Relaxed structures from a DFT study of these cases:
- (cyclopentadienyl)tris(dimethylamido)hafnium adsorbed on a full inhibitor layer of isopropanol (bound by iPrOH → C3H7O* + ½ H2; 3.8 per nm²) on bare Ru(0001)
- the reaction HfCp(NMe2)3 → C11H22HfN3* + H* (by C-H scission; HfCp(NMe2)3 = (cyclopentadienyl)tris(dimethylamido)hafnium) at a full inhibitor layer of isopropanol (bound by iPrOH → C3H7O* + ½ H2; 3.8 per nm²) on bare Ru(0001)
- the reaction [C3H7O]* + HfCp(NMe2)3 → NMe2* + [C3H7O]Hf(C5H5)(NMe2)2 (HfCp(NMe2)3 = (cyclopentadienyl)tris(dimethylamido)hafnium) at a full inhibitor layer of isopropanol (bound by iPrOH → C3H7O* + ½ H2; 3.8 per nm²) on bare Ru(0001)
- the reaction HfCp(NMe2)3 → Hf(C5H5)(NMe2)2* + NMe2* (HfCp(NMe2)3 = (cyclopentadienyl)tris(dimethylamido)hafnium) at a full inhibitor layer of isopropanol (bound by iPrOH → C3H7O* + ½ H2; 3.8 per nm²) on bare Ru(0001)
- (cyclopentadienyl)tris(dimethylamido)hafnium adsorbed on a full inhibitor layer of isopropanol (bound by iPrOH → C3H7O* + ½ H2; 3.8 per nm²), less one molecule per cell, on bare Ru(0001)
- the reaction HfCp(NMe2)3 → C11H22HfN3* + H* (by C-H scission; HfCp(NMe2)3 = (cyclopentadienyl)tris(dimethylamido)hafnium) at a full inhibitor layer of isopropanol (bound by iPrOH → C3H7O* + ½ H2; 3.8 per nm²), less one molecule per cell, on bare Ru(0001)

They can include metastable forms and reference structures, such as a clean host or a free molecule. Learned potentials proposed many of the starting structures, and made any amorphous part.

A slab (C18H42O6Ru100), relaxed in r2SCAN+rVV10 with the first 50 atoms held:
166
Lattice="13.485 0 0 -6.7425 11.6784 0 0 0 25" pbc="T T F"
Ru 0 1.557 6
Ru 2.697 1.557 6
Ru 5.394 1.557 6
Ru 8.091 1.557 6
Ru 10.788 1.557 6
Ru -1.349 3.893 6
Ru 1.348 3.893 6
Ru 4.045 3.893 6
Ru 6.742 3.893 6
Ru 9.439 3.893 6
Ru -2.697 6.229 6
Ru 0 6.229 6
Ru 2.697 6.229 6
Ru 5.394 6.229 6
Ru 8.091 6.229 6
Ru -4.046 8.564 6
Ru -1.349 8.564 6
Ru 1.348 8.564 6
Ru 4.045 8.564 6
Ru 6.742 8.564 6
Ru -5.394 10.9 6
Ru -2.697 10.9 6
Ru 0 10.9 6
Ru 2.697 10.9 6
Ru 5.394 10.9 6
Ru 1.348 0.779 8.126
Ru 4.045 0.779 8.126
Ru 6.742 0.779 8.126
Ru 9.439 0.779 8.126
Ru 12.136 0.779 8.126
Ru 0 3.114 8.126
Ru 2.697 3.114 8.126
Ru 5.394 3.114 8.126
Ru 8.091 3.114 8.126
Ru 10.788 3.114 8.126
Ru -1.349 5.45 8.126
Ru 1.348 5.45 8.126
Ru 4.045 5.45 8.126
Ru 6.742 5.45 8.126
Ru 9.439 5.45 8.126
Ru -2.697 7.786 8.126
Ru 0 7.786 8.126
Ru 2.697 7.786 8.126
Ru 5.394 7.786 8.126
Ru 8.091 7.786 8.126
Ru -4.046 10.121 8.126
Ru -1.349 10.121 8.126
Ru 1.348 10.121 8.126
Ru 4.045 10.121 8.126
Ru 6.742 10.121 8.126
Ru 0.002 1.555 10.249
Ru 10.779 1.552 10.247
Ru -1.341 3.9 10.237
Ru 4.047 3.887 10.226
Ru 8.1 6.233 10.223
Ru 4.038 8.564 10.234
Ru -2.687 10.885 10.24
Ru 0 10.896 10.25
Ru 2.691 10.906 10.245
Ru 2.683 1.57 10.257
Ru 5.402 1.56 10.288
Ru 8.095 1.561 10.257
Ru 1.349 3.886 10.263
Ru 6.746 3.887 10.275
Ru 9.44 3.895 10.263
Ru -2.688 6.217 10.258
Ru -0.001 6.228 10.252
Ru 2.702 6.235 10.265
Ru 5.391 6.222 10.284
Ru -4.049 8.566 10.257
Ru -1.346 8.566 10.254
Ru 1.353 8.566 10.256
Ru 6.757 8.563 10.252
Ru -5.403 10.897 10.261
Ru 5.393 10.908 10.256
Ru 1.401 0.746 12.324
Ru 4.022 0.741 12.29
Ru 6.766 0.775 12.334
Ru 9.432 0.762 12.292
Ru 12.123 0.826 12.316
Ru -0.01 3.103 12.319
Ru 2.7 3.138 12.318
Ru 5.4 3.128 12.328
Ru 8.093 3.076 12.298
Ru 10.825 3.109 12.303
Ru 4.039 5.438 12.327
Ru -1.336 5.49 12.303
Ru 1.312 5.481 12.291
Ru 6.797 5.473 12.314
Ru 9.445 5.458 12.322
Ru -2.651 7.8 12.284
Ru 0.007 7.773 12.309
Ru 2.664 7.763 12.308
Ru 5.357 7.821 12.301
Ru 8.125 7.75 12.311
Ru -1.308 10.083 12.303
Ru 1.354 10.106 12.289
Ru 4.065 10.105 12.311
Ru 6.699 10.094 12.319
Ru -4.043 10.15 12.318
O 4.045 3.874 13.804
O -1.354 2.388 13.864
O 8.292 6.325 13.879
O 5.267 9.308 13.89
O -4.166 11.591 13.894
H 6.74 0.815 14.292
H -1.058 10.994 14.62
H 2.871 8.57 14.939
C -0.189 11.579 14.936
H -1.785 4.732 15.041
H 0.703 10.952 15.012
H 9.849 2.924 15.065
H -3.786 7.16 15.102
H 4.094 7.298 15.129
H -5.631 10.815 15.072
H 3.546 10.959 15.135
C 4.059 3.815 15.249
C 8.724 6.665 15.221
H 7.645 8.509 15.164
C -4.655 11.301 15.231
H 1.347 1.638 15.345
C 11.954 2.609 15.281
H 1.927 3.933 15.331
H 6.191 3.973 15.297
H -0.115 4.241 15.338
C 4.872 9.297 15.282
H -3.511 9.484 15.307
H 10.277 1.257 15.387
H 5.343 5.521 15.437
H 5.239 11.405 15.435
H 4.087 2.747 15.488
H 9.579 4.737 15.545
H 2.735 5.497 15.506
C 3.776 8.277 15.491
C 10.524 2.285 15.638
C -1.152 4.038 15.607
C 5.324 4.471 15.738
C 4.454 10.687 15.683
H -0.845 1.917 15.785
C 2.788 4.438 15.772
H 6.743 7.139 15.848
C 7.72 7.623 15.8
H 5.758 9.009 15.849
C -3.704 10.362 15.932
C 1.883 0.923 15.975
H 7.623 2.176 16.018
C 8.891 5.413 16.042
H 5.328 1.198 16.131
H 7.938 4.903 16.185
H -2.751 10.834 16.188
H 2.845 1.348 16.267
C 6.207 0.534 16.368
H 3.513 8.201 16.549
H 10.338 2.438 16.704
H -1.288 4.239 16.672
C 7.384 1.428 16.782
H 5.396 4.408 16.826
H 8.012 7.93 16.806
H 4.247 10.736 16.754
H 1.303 0.749 16.885
H 2.733 4.341 16.858
H -4.149 10.025 16.871
H 8.262 0.801 16.956
H 9.303 5.664 17.022
O -0.803 11.22 17.181
H 7.14 1.939 17.715

A slab (C29H65HfN3O6Ru100), relaxed in r2SCAN+rVV10 with the first 50 atoms held:
204
Lattice="13.485 0 0 -6.7425 11.6784 0 0 0 30" pbc="T T F"
Ru 0 1.557 6
Ru 2.697 1.557 6
Ru 5.394 1.557 6
Ru 8.091 1.557 6
Ru 10.788 1.557 6
Ru -1.349 3.893 6
Ru 1.348 3.893 6
Ru 4.045 3.893 6
Ru 6.742 3.893 6
Ru 9.439 3.893 6
Ru -2.697 6.229 6
Ru 0 6.229 6
Ru 2.697 6.229 6
Ru 5.394 6.229 6
Ru 8.091 6.229 6
Ru -4.046 8.564 6
Ru -1.349 8.564 6
Ru 1.348 8.564 6
Ru 4.045 8.564 6
Ru 6.742 8.564 6
Ru -5.394 10.9 6
Ru -2.697 10.9 6
Ru 0 10.9 6
Ru 2.697 10.9 6
Ru 5.394 10.9 6
Ru 1.348 0.779 8.126
Ru 4.045 0.779 8.126
Ru 6.742 0.779 8.126
Ru 9.439 0.779 8.126
Ru 12.136 0.779 8.126
Ru 0 3.114 8.126
Ru 2.697 3.114 8.126
Ru 5.394 3.114 8.126
Ru 8.091 3.114 8.126
Ru 10.788 3.114 8.126
Ru -1.349 5.45 8.126
Ru 1.348 5.45 8.126
Ru 4.045 5.45 8.126
Ru 6.742 5.45 8.126
Ru 9.439 5.45 8.126
Ru -2.697 7.786 8.126
Ru 0 7.786 8.126
Ru 2.697 7.786 8.126
Ru 5.394 7.786 8.126
Ru 8.091 7.786 8.126
Ru -4.046 10.121 8.126
Ru -1.349 10.121 8.126
Ru 1.348 10.121 8.126
Ru 4.045 10.121 8.126
Ru 6.742 10.121 8.126
Ru 10.79 1.562 10.218
Ru 1.35 3.893 10.24
Ru 4.051 3.885 10.237
Ru 8.096 6.225 10.244
Ru 4.05 8.559 10.22
Ru -5.39 10.902 10.24
Ru -0.016 10.91 10.249
Ru 8.098 1.546 10.273
Ru 0.002 1.553 10.26
Ru 2.697 1.561 10.251
Ru 5.392 1.555 10.277
Ru -1.357 3.908 10.255
Ru 6.739 3.894 10.257
Ru 9.45 3.902 10.263
Ru -2.689 6.215 10.25
Ru -0.002 6.229 10.251
Ru 2.691 6.24 10.251
Ru 5.406 6.229 10.286
Ru 1.354 8.544 10.256
Ru -4.053 8.573 10.252
Ru -1.338 8.573 10.264
Ru 6.749 8.562 10.264
Ru -2.682 10.892 10.252
Ru 2.71 10.926 10.272
Ru 5.403 10.914 10.262
Ru 1.384 0.758 12.324
Ru 4.07 0.789 12.296
Ru 6.755 0.815 12.314
Ru 9.466 0.799 12.347
Ru 12.14 0.789 12.323
Ru 0.008 3.124 12.278
Ru 5.433 3.093 12.303
Ru 8.053 3.111 12.284
Ru 10.799 3.142 12.326
Ru 2.701 3.166 12.309
Ru -1.33 5.421 12.299
Ru 1.35 5.429 12.312
Ru 4.039 5.409 12.305
Ru 6.729 5.427 12.31
Ru 9.444 5.476 12.346
Ru -2.706 7.792 12.264
Ru -0.012 7.827 12.337
Ru 2.734 7.806 12.308
Ru 5.373 7.814 12.316
Ru 8.113 7.75 12.33
Ru 4.071 10.075 12.299
Ru 6.759 10.136 12.287
Ru -4.058 10.177 12.318
Ru 1.364 10.166 12.266
Ru -1.284 10.075 12.38
O 10.879 1.638 13.843
O 2.586 4.606 13.876
O 4.195 8.667 13.91
O 8.998 6.792 14.015
O -4.385 11.488 13.974
N -0.53 8.953 14.066
H 1.248 10.178 14.292
H 6.633 5.486 14.487
H -2.357 7.955 14.516
C 0.606 9.444 14.837
H -6.104 10.708 14.783
H 8.013 4.438 14.931
H -0.66 2.991 15.013
C -1.434 8.291 15.004
H 1.251 8.616 15.148
H 5.705 9.37 15.079
C -5.132 11.113 15.131
H 5.389 1.615 15.159
H 1.633 3.423 15.235
H -2.149 3.906 15.231
C 2.263 4.321 15.247
C 7.457 5.335 15.217
C 4.699 8.949 15.23
H -4.2 9.19 15.202
H 3.618 10.795 15.212
C 11.063 1.773 15.27
H 0.529 5.586 15.265
C 8.37 6.54 15.274
H 0.785 1.394 15.377
H 5.335 6.912 15.428
H -0.955 7.409 15.448
H -1.537 11.554 15.356
H 6.803 0.632 15.517
H 4.066 3.198 15.497
H 7.768 7.429 15.511
H 11.623 0.884 15.585
H 9.15 2.685 15.619
C -1.607 3.015 15.561
C 5.737 0.753 15.733
H 9.12 0.919 15.661
H 2.029 6.406 15.71
H 0.271 9.998 15.725
C 1.468 5.475 15.816
H -1.716 8.976 15.816
C 9.705 1.799 15.937
C -4.391 10.028 15.877
C 3.822 9.978 15.907
C 1.35 0.67 15.967
C 3.544 4.021 15.991
H 4.201 4.894 15.991
C 4.807 7.663 16.015
H 10.109 5.54 16.056
H 6.966 5.161 16.179
H 2.873 9.539 16.222
H -3.434 10.405 16.248
H 2.299 1.128 16.262
C 9.444 6.361 16.336
H 3.814 7.28 16.259
H -3.442 7.266 16.445
H -1.393 3.092 16.631
H -4.982 9.672 16.726
H 4.319 10.383 16.793
H 0.777 0.422 16.865
H 1.246 5.312 16.875
H 9.814 1.822 17.024
H 3.335 3.735 17.025
H 5.349 7.829 16.951
C 5.511 0.955 17.218
H 5.929 3.074 17.194
H 0.871 7.859 17.225
H 8.993 6.127 17.304
H 4.432 1.098 17.392
H 7.324 2.056 17.587
H -1.147 6.597 17.646
C 6.248 2.18 17.735
O -0.817 11.49 17.938
C 0.809 8.274 18.24
H 1.267 9.267 18.223
H -3.937 11.344 18.434
C -1.161 7.02 18.663
N -0.569 8.334 18.704
H -3.826 8.681 18.71
H 6.056 2.33 18.8
H 1.428 7.638 18.894
H -2.199 7.039 18.996
H -0.613 6.311 19.306
C -3.564 10.81 19.295
C -3.502 9.408 19.44
Hf -1.09 10.208 19.358
H 7.758 0.815 19.788
C -3.002 11.396 20.454
C 8.015 0.162 20.623
H 3.858 0.776 20.637
N 0.502 10.619 20.568
H 2.352 11.631 20.567
C -2.916 9.124 20.701
H -2.726 8.141 21.107
C -2.614 10.352 21.33
H 7.847 0.721 21.559
H 0.307 8.775 21.555
H 1.941 9.45 21.581
C 0.872 9.709 21.629
H -2.148 10.475 22.297
H 0.689 10.137 22.629

A slab (C17H41NO5Ru100), relaxed in r2SCAN+rVV10 with the first 50 atoms held:
164
Lattice="13.485 0 0 -6.7425 11.6784 0 0 0 30" pbc="T T F"
Ru 0 1.557 6
Ru 2.697 1.557 6
Ru 5.394 1.557 6
Ru 8.091 1.557 6
Ru 10.788 1.557 6
Ru -1.349 3.893 6
Ru 1.348 3.893 6
Ru 4.045 3.893 6
Ru 6.742 3.893 6
Ru 9.439 3.893 6
Ru -2.697 6.229 6
Ru 0 6.229 6
Ru 2.697 6.229 6
Ru 5.394 6.229 6
Ru 8.091 6.229 6
Ru -4.046 8.564 6
Ru -1.349 8.564 6
Ru 1.348 8.564 6
Ru 4.045 8.564 6
Ru 6.742 8.564 6
Ru -5.394 10.9 6
Ru -2.697 10.9 6
Ru 0 10.9 6
Ru 2.697 10.9 6
Ru 5.394 10.9 6
Ru 1.348 0.779 8.126
Ru 4.045 0.779 8.126
Ru 6.742 0.779 8.126
Ru 9.439 0.779 8.126
Ru 12.136 0.779 8.126
Ru 0 3.114 8.126
Ru 2.697 3.114 8.126
Ru 5.394 3.114 8.126
Ru 8.091 3.114 8.126
Ru 10.788 3.114 8.126
Ru -1.349 5.45 8.126
Ru 1.348 5.45 8.126
Ru 4.045 5.45 8.126
Ru 6.742 5.45 8.126
Ru 9.439 5.45 8.126
Ru -2.697 7.786 8.126
Ru 0 7.786 8.126
Ru 2.697 7.786 8.126
Ru 5.394 7.786 8.126
Ru 8.091 7.786 8.126
Ru -4.046 10.121 8.126
Ru -1.349 10.121 8.126
Ru 1.348 10.121 8.126
Ru 4.045 10.121 8.126
Ru 6.742 10.121 8.126
Ru 10.788 1.56 10.216
Ru 1.349 3.891 10.246
Ru 4.051 3.887 10.237
Ru -2.685 6.214 10.243
Ru 2.697 6.239 10.245
Ru 8.091 6.22 10.243
Ru 4.053 8.558 10.226
Ru -5.394 10.898 10.242
Ru -0.023 10.908 10.248
Ru 8.093 1.545 10.269
Ru -0.003 1.553 10.256
Ru 2.701 1.565 10.254
Ru 5.393 1.554 10.276
Ru -1.359 3.904 10.258
Ru 6.736 3.899 10.262
Ru 9.451 3.889 10.258
Ru -0.002 6.23 10.26
Ru 5.412 6.233 10.28
Ru 1.354 8.544 10.251
Ru -4.052 8.572 10.253
Ru -1.344 8.571 10.276
Ru 6.746 8.56 10.264
Ru -2.681 10.896 10.252
Ru 2.706 10.927 10.266
Ru 5.4 10.913 10.257
Ru 1.373 0.765 12.307
Ru 4.047 0.774 12.332
Ru 6.747 0.811 12.314
Ru 9.455 0.792 12.339
Ru 12.157 0.777 12.323
Ru 0.005 3.123 12.283
Ru 5.434 3.087 12.307
Ru 8.05 3.116 12.287
Ru 10.8 3.143 12.339
Ru 2.701 3.168 12.317
Ru -1.32 5.413 12.302
Ru 1.349 5.436 12.316
Ru 4.03 5.416 12.3
Ru 6.723 5.429 12.312
Ru 9.453 5.466 12.318
Ru -2.725 7.773 12.275
Ru 0.001 7.837 12.347
Ru 2.718 7.799 12.29
Ru 5.372 7.829 12.333
Ru 8.118 7.756 12.325
Ru 4.067 10.068 12.293
Ru 6.759 10.139 12.282
Ru -4.055 10.167 12.312
Ru 1.366 10.162 12.258
Ru -1.289 10.069 12.391
O 10.841 1.566 13.805
O 2.695 4.693 13.86
O -4.153 11.646 13.866
O 9.213 6.822 13.951
O 4.359 8.833 13.992
N -0.494 8.989 14.083
H 1.309 10.206 14.254
H 6.821 5.995 14.616
H -2.26 7.934 14.599
C 0.585 9.599 14.848
H 7.864 4.573 14.892
H 5.489 10.278 14.918
C -1.319 8.262 15.046
H 6.653 8.152 15.112
C 10.939 1.533 15.245
H 1.831 2.001 15.247
H -0.473 2.084 15.207
H 2.991 6.929 15.226
C 4.914 9.379 15.202
C -4.529 11.576 15.249
C 2.731 4.801 15.288
H 10.373 5.001 15.33
C 7.604 5.567 15.266
H 1.3 6.402 15.288
C 8.824 6.467 15.285
H -5.587 11.272 15.264
H -1.577 3.455 15.381
H 4.447 3.496 15.367
H 4.824 5.22 15.398
H -0.787 7.372 15.405
H 1.177 8.838 15.37
H -3.822 9.562 15.433
H 11.172 0.494 15.495
H 8.816 1.246 15.46
H 9.337 2.933 15.531
H 0.183 10.315 15.58
H 3.093 10.451 15.639
C 12.085 2.419 15.681
H 2.004 4.076 15.675
C 2.304 6.202 15.671
C 9.598 1.915 15.829
C 4.127 4.462 15.764
H 8.579 7.408 15.795
C 5.86 8.381 15.826
H -2.628 10.809 15.84
C 2.368 1.272 15.856
H 3.424 1.55 15.876
H -1.559 8.892 15.911
C -3.681 10.527 15.925
C 9.983 5.782 15.988
H 5.335 7.457 16.081
C 3.788 9.774 16.137
H -2.694 6.472 16.221
H 7.172 5.465 16.266
H 3.24 8.889 16.468
H 6.31 8.792 16.734
H -1.278 2.377 16.767
H 2.307 6.327 16.758
H 1.975 1.296 16.876
H 9.627 1.865 16.92
H 4.171 4.431 16.856
H 9.646 5.32 16.919
H 4.188 10.279 17.02
H -3.941 10.433 16.982

A molecule (C12H24HfN2O), relaxed in r2SCAN+rVV10:
40
C12H24HfN2O
C -0.775 1.138 -3.145
C -0.124 1.956 -2.04
C 1.111 2.695 -2.53
O 0.232 1.113 -0.976
H -1.084 1.774 -3.977
H -0.068 0.394 -3.518
H -1.653 0.614 -2.763
H -0.853 2.696 -1.671
H 1.847 1.979 -2.902
H 0.858 3.387 -3.335
H 1.565 3.26 -1.715
Hf -0.18 -0.092 0.481
C -2.479 0.986 0.598
C -2.693 -0.391 0.803
C -2.058 -0.758 2.018
C -1.458 0.399 2.565
C -1.705 1.475 1.679
H -2.817 1.563 -0.25
H -3.23 -1.054 0.142
H -2.034 -1.747 2.451
H -0.891 0.449 3.482
H -1.36 2.491 1.803
C 1 -2.21 -1.097
N -0.171 -1.99 -0.259
C -1.021 -3.154 -0.258
H 1.649 -1.33 -1.108
H 1.601 -3.055 -0.729
H 0.719 -2.429 -2.138
H -1.384 -3.394 -1.27
H -0.481 -4.042 0.104
H -1.888 -3.008 0.384
C 2.129 -1.153 2.305
N 1.556 -0.06 1.554
C 2.183 1.202 1.88
H 2.001 -1.024 3.392
H 1.661 -2.097 2.02
H 3.21 -1.241 2.12
H 1.75 2.014 1.29
H 3.262 1.182 1.662
H 2.073 1.461 2.946

A slab (C26H58HfN3O5Ru100), relaxed in r2SCAN+rVV10 with the first 50 atoms held:
193
Lattice="13.485 0 0 -6.7425 11.6784 0 0 0 27.5" pbc="T T F"
Ru 0 1.557 6
Ru 2.697 1.557 6
Ru 5.394 1.557 6
Ru 8.091 1.557 6
Ru 10.788 1.557 6
Ru -1.349 3.893 6
Ru 1.348 3.893 6
Ru 4.045 3.893 6
Ru 6.742 3.893 6
Ru 9.439 3.893 6
Ru -2.697 6.229 6
Ru 0 6.229 6
Ru 2.697 6.229 6
Ru 5.394 6.229 6
Ru 8.091 6.229 6
Ru -4.046 8.564 6
Ru -1.349 8.564 6
Ru 1.348 8.564 6
Ru 4.045 8.564 6
Ru 6.742 8.564 6
Ru -5.394 10.9 6
Ru -2.697 10.9 6
Ru 0 10.9 6
Ru 2.697 10.9 6
Ru 5.394 10.9 6
Ru 1.348 0.779 8.126
Ru 4.045 0.779 8.126
Ru 6.742 0.779 8.126
Ru 9.439 0.779 8.126
Ru 12.136 0.779 8.126
Ru 0 3.114 8.126
Ru 2.697 3.114 8.126
Ru 5.394 3.114 8.126
Ru 8.091 3.114 8.126
Ru 10.788 3.114 8.126
Ru -1.349 5.45 8.126
Ru 1.348 5.45 8.126
Ru 4.045 5.45 8.126
Ru 6.742 5.45 8.126
Ru 9.439 5.45 8.126
Ru -2.697 7.786 8.126
Ru 0 7.786 8.126
Ru 2.697 7.786 8.126
Ru 5.394 7.786 8.126
Ru 8.091 7.786 8.126
Ru -4.046 10.121 8.126
Ru -1.349 10.121 8.126
Ru 1.348 10.121 8.126
Ru 4.045 10.121 8.126
Ru 6.742 10.121 8.126
Ru 10.792 1.561 10.216
Ru 1.344 3.897 10.235
Ru 4.051 3.882 10.236
Ru 6.743 3.905 10.242
Ru 9.446 3.903 10.25
Ru 8.087 6.224 10.239
Ru 4.046 8.552 10.217
Ru -5.385 10.901 10.214
Ru -0.007 10.9 10.216
Ru 0.01 1.56 10.258
Ru 2.689 1.557 10.253
Ru 5.399 1.563 10.254
Ru 8.08 1.558 10.257
Ru -1.348 3.91 10.265
Ru -2.694 6.224 10.257
Ru -0.005 6.224 10.273
Ru 2.69 6.24 10.26
Ru 5.402 6.227 10.273
Ru -4.04 8.561 10.255
Ru -1.346 8.569 10.268
Ru 1.353 8.553 10.279
Ru 6.738 8.562 10.274
Ru -2.688 10.883 10.264
Ru 2.695 10.895 10.265
Ru 5.397 10.897 10.27
Ru 1.345 0.783 12.308
Ru 4.052 0.822 12.27
Ru 6.749 0.786 12.326
Ru 9.484 0.8 12.284
Ru 12.092 0.798 12.304
Ru 0.023 3.1 12.285
Ru 2.713 3.129 12.307
Ru 5.442 3.096 12.298
Ru 8.032 3.13 12.278
Ru 10.794 3.077 12.277
Ru 1.381 5.431 12.335
Ru 4.04 5.386 12.299
Ru 6.728 5.432 12.304
Ru 8.04 7.749 12.281
Ru -2.705 7.811 12.322
Ru 0.055 7.752 12.296
Ru 2.698 7.805 12.339
Ru 5.417 7.776 12.333
Ru -4.048 10.134 12.308
Ru -1.331 10.143 12.328
Ru 1.306 10.147 12.302
Ru 4.053 10.061 12.301
Ru 6.788 10.15 12.305
Ru -1.353 5.454 12.441
Ru 9.416 5.455 12.412
O 4.122 8.536 13.845
O -5.321 10.968 13.826
O 10.745 1.38 13.89
O 2.744 4.589 13.891
O 0.036 10.97 13.853
C 9.482 6.456 14.412
C -2.026 5.115 14.533
C 9.977 5.068 14.468
C -1.624 6.516 14.493
C -2.829 7.367 14.484
H 8.492 6.766 14.748
H 9.41 4.229 14.842
H -0.665 6.883 14.834
H 3.325 0.641 14.937
H -2.87 8.367 14.906
H -1.444 4.312 14.973
H 1.862 2.368 15.054
H 4.311 2.77 15.107
H 3.425 11.528 15.105
C 10.582 0.863 15.218
H 6.102 7.425 15.222
C -5.187 11.162 15.242
H 12.556 0.103 15.266
H 6.633 1.488 15.277
H 8.734 1.929 15.346
H 0.717 3.684 15.287
C 2.793 4.278 15.288
H 4.958 4.391 15.34
C 4.268 8.556 15.278
H -3.114 10.622 15.317
C 0.259 11.047 15.271
H 0.199 8.901 15.373
H 1.344 11.136 15.399
H 0.945 0.356 15.49
H 4.645 6.457 15.462
H 2.309 9.366 15.51
H 4.76 9.508 15.519
H 6.795 9.67 15.54
C 1.685 3.293 15.609
C 4.157 3.713 15.642
H 2.376 7.606 15.61
C -3.75 11.478 15.556
C 5.131 7.398 15.725
H 5.257 0.517 15.793
C 6.339 0.602 15.845
H 2.627 5.224 15.825
H -5.043 9.09 15.842
H -1.32 9.705 15.796
C 11.936 0.762 15.872
H 12.413 1.746 15.921
C 2.89 8.53 15.892
C -0.235 9.758 15.892
C 9.61 1.738 15.97
H 7.643 4.991 15.951
C -5.718 9.943 15.954
H 10.07 2.693 16.239
H 0.122 5.56 16.234
H 3.118 0.067 16.609
H 1.647 3.075 16.679
H 4.23 3.527 16.717
Hf -3.05 6.211 16.689
H 7.674 3.431 16.78
H 5.285 7.432 16.808
H 11.859 0.354 16.884
H 6.63 0.735 16.89
H 9.28 1.248 16.89
C 7.833 4.51 16.914
H 2.943 8.597 16.982
H 0.031 9.703 16.951
H -5.838 10.149 17.02
C 0.067 5.788 17.296
N 9.162 4.798 17.42
H 0.725 6.651 17.49
H 7.056 4.859 17.612
H -2.126 8.889 17.64
N -1.29 6.061 17.721
H 0.492 4.933 17.841
N -3.86 7.711 17.811
H -3.616 9.818 17.875
C -3.092 8.892 18.148
H 7.802 6.8 18.325
H 7.798 8.564 18.458
H 9.212 3.061 18.62
C 8.41 7.661 18.596
C 9.367 4.147 18.699
H 10.381 4.311 19.064
C -1.293 6.316 19.154
H -2.895 8.939 19.231
H -0.631 7.156 19.411
H 8.663 4.52 19.46
H -2.296 6.555 19.512
H -0.933 5.439 19.713
H 8.637 7.596 19.673
